Relaxed structures: In0.1875Ga0.8125P0.5Sb0.5/AlP on GaAs(110)

Each layer is strained to the substrate's lattice, and an alloy is one quasirandom cell.

Bulk In0.1875Ga0.8125P0.5Sb0.5, strained in its (110) plane (13 Ga, 3 In, 8 P and 8 Sb atoms), relaxed in r2SCAN+rVV10:
32
Lattice="7.9917 0 0 0 11.302 0 0 0 8.4691" pbc="T T T"
In 7.859 0.199 1.047
Ga 3.999 5.597 1
Sb 2.061 9.898 0.992
Sb 1.974 4.04 1.107
Sb 6.006 4.03 1.063
P 5.97 9.868 1.126
Ga 4.171 0.033 1.24
In 7.971 5.887 1.23
P 4.059 1.305 3.249
Ga 2.029 2.551 3.236
Sb 4.097 6.974 3.188
Ga 6.048 8.656 3.231
P 7.965 1.366 3.322
Ga 6.002 2.692 3.339
P 7.814 7.152 3.363
In 1.879 8.52 3.374
P 6.051 4.126 5.234
Ga 7.82 5.656 5.159
Ga 4.032 11.252 5.181
Ga 7.946 0.034 5.292
Sb 1.973 4.176 5.255
Ga 4.189 5.493 5.286
P 6.001 9.959 5.27
P 1.981 10.086 5.32
Ga 6.117 2.847 7.2
Ga 2.048 8.668 7.165
P 7.912 1.382 7.251
Sb 4.055 7.075 7.331
Sb 7.96 7.191 7.278
Sb 4.04 1.33 7.399
Ga 1.834 2.691 7.368
Ga 5.971 8.796 7.408

A superlattice of the two layers (32 Al, 26 Ga, 6 In, 48 P and 16 Sb atoms), relaxed in r2SCAN:
128
Lattice="7.9917 0 0 0 11.302 0 0 0 32.1145" pbc="T T T"
Ga 4.014 5.707 0.952
Ga 4.153 0.081 1.137
In 7.866 0.153 1.113
Sb 2.029 4.089 1.115
Sb 5.969 4.056 1.127
P 5.942 9.833 1.148
Sb 2.075 9.867 1.063
In 7.976 5.888 1.151
P 4.062 1.312 3.209
Ga 2.039 2.582 3.245
Sb 4.1 7.002 3.206
P 7.963 1.398 3.343
P 7.812 7.16 3.313
Ga 6.044 8.685 3.277
Ga 5.989 2.728 3.387
In 1.879 8.534 3.459
Ga 7.816 5.681 5.135
Ga 4.029 11.276 5.167
Ga 7.951 0.079 5.328
P 6.051 4.146 5.287
Sb 1.966 4.194 5.275
Ga 4.184 5.507 5.295
P 6.008 9.997 5.296
P 1.977 10.116 5.384
Ga 2.039 8.695 7.232
P 7.915 1.414 7.298
Ga 6.12 2.878 7.264
Sb 4.05 7.099 7.343
Sb 7.952 7.21 7.269
Sb 4.037 1.363 7.391
Ga 1.833 2.73 7.402
Ga 5.967 8.821 7.42
Ga 4.001 5.638 9.497
Sb 2.058 9.911 9.54
In 7.863 0.22 9.562
Sb 1.978 4.077 9.612
Sb 6.004 4.063 9.599
P 5.964 9.899 9.598
Ga 4.165 0.065 9.698
In 7.973 5.923 9.702
P 4.056 1.325 11.714
Ga 2.029 2.572 11.738
Sb 4.102 7.005 11.695
Ga 6.05 8.701 11.701
P 7.96 1.405 11.835
P 7.811 7.19 11.836
Ga 5.992 2.727 11.884
In 1.882 8.55 11.945
Ga 7.816 5.69 13.625
P 6.018 10.016 13.729
Ga 4.017 11.293 13.655
Ga 7.962 0.116 13.83
P 6.054 4.142 13.808
Sb 1.951 4.197 13.752
Ga 4.172 5.511 13.792
P 1.966 10.112 13.906
Sb 4.012 1.428 15.824
Sb 4.015 7.121 15.818
Sb 7.972 7.114 15.802
Ga 1.993 8.735 15.814
Ga 5.996 8.76 15.771
P 7.949 1.407 15.874
Ga 6.129 2.923 15.858
Ga 1.835 2.835 15.964
Al 7.976 0.018 17.827
P 6.012 9.933 17.848
P 1.971 4.216 17.897
P 6.016 4.227 17.855
Al 3.993 5.544 17.926
P 1.97 9.936 17.863
Al 7.99 5.577 17.956
Al 3.999 11.212 17.959
Al 5.997 2.773 19.745
Al 1.988 8.435 19.725
Al 5.999 8.428 19.715
P 3.994 1.418 19.794
P 7.991 1.417 19.751
Al 1.992 2.775 19.779
P 0 7.067 19.791
P 3.992 7.059 19.761
P 5.991 4.237 21.637
P 2 9.879 21.63
P 5.99 9.873 21.632
Al 7.989 11.249 21.633
P 2 4.239 21.663
Al 3.996 5.619 21.663
Al 7.99 5.611 21.676
Al 3.997 11.258 21.671
P 7.991 1.399 23.531
Al 1.999 2.778 23.55
Al 5.994 2.78 23.532
Al 1.999 8.436 23.534
P 3.998 1.4 23.569
P 0 7.061 23.565
P 3.998 7.06 23.558
Al 5.994 8.439 23.55
P 1.999 4.226 25.443
P 5.997 4.224 25.43
Al 3.999 5.602 25.446
P 2 9.883 25.428
Al 0.001 11.26 25.435
Al 0.001 5.604 25.453
P 5.997 9.878 25.464
Al 3.999 11.259 25.47
P 0.005 1.397 27.335
Al 1.999 2.787 27.343
Al 6 2.777 27.326
P 3.998 7.049 27.341
Al 2.002 8.422 27.312
P 3.998 1.407 27.374
P 0.006 7.042 27.355
Al 5.998 8.417 27.365
P 2.01 4.238 29.241
P 5.993 4.241 29.21
Al 4.011 5.603 29.238
P 2.014 9.871 29.191
Al 0.001 11.213 29.214
Al 7.986 5.605 29.266
P 5.989 9.869 29.271
Al 4.006 11.229 29.258
P 7.984 1.423 31.022
Al 2.024 2.676 31.039
Al 5.99 2.696 31.004
Al 2.024 8.376 31.03
P 4.028 7.058 31.124
P 7.968 7.162 31.081
P 4.033 1.334 31.174
Al 5.974 8.498 31.229
